Relaxed structures: WSe2 on GeI2

In the stack, the two sheets are strained by up to about 3% to share a cell.

The stack (Ge4I8Se14W7), relaxed in r2SCAN+rVV10:
33
Lattice="8.5997 0 0 -4.2998 7.4475 0 0 0 24.4712" pbc="T T F"
I 0.001 2.48 7.027
I 4.301 2.482 7.026
I -2.153 6.205 7.028
I 2.15 6.21 7.027
Ge 0 0.001 8.742
Ge 4.304 0.001 8.747
Ge 2.15 3.72 8.747
Ge 6.446 3.725 8.747
I 6.44 1.238 10.471
I 2.15 1.255 10.458
I 0.004 4.966 10.475
I 4.306 4.954 10.463
Se 2.152 0.518 14.13
Se -0.911 1.59 14.12
Se 4.609 2.652 14.109
Se 1.541 3.715 14.111
Se -1.538 4.78 14.117
Se 3.993 5.852 14.126
Se 0.924 6.908 14.111
W 0.309 0.172 15.815
W 5.839 1.234 15.8
W 2.769 2.299 15.805
W -0.303 3.364 15.803
W 5.222 4.425 15.804
W 2.15 5.489 15.803
W -0.916 6.55 15.808
Se 2.157 0.526 17.496
Se 7.678 1.593 17.493
Se 4.613 2.652 17.49
Se 1.538 3.717 17.491
Se -1.535 4.778 17.492
Se 3.993 5.842 17.494
Se 0.926 6.909 17.491
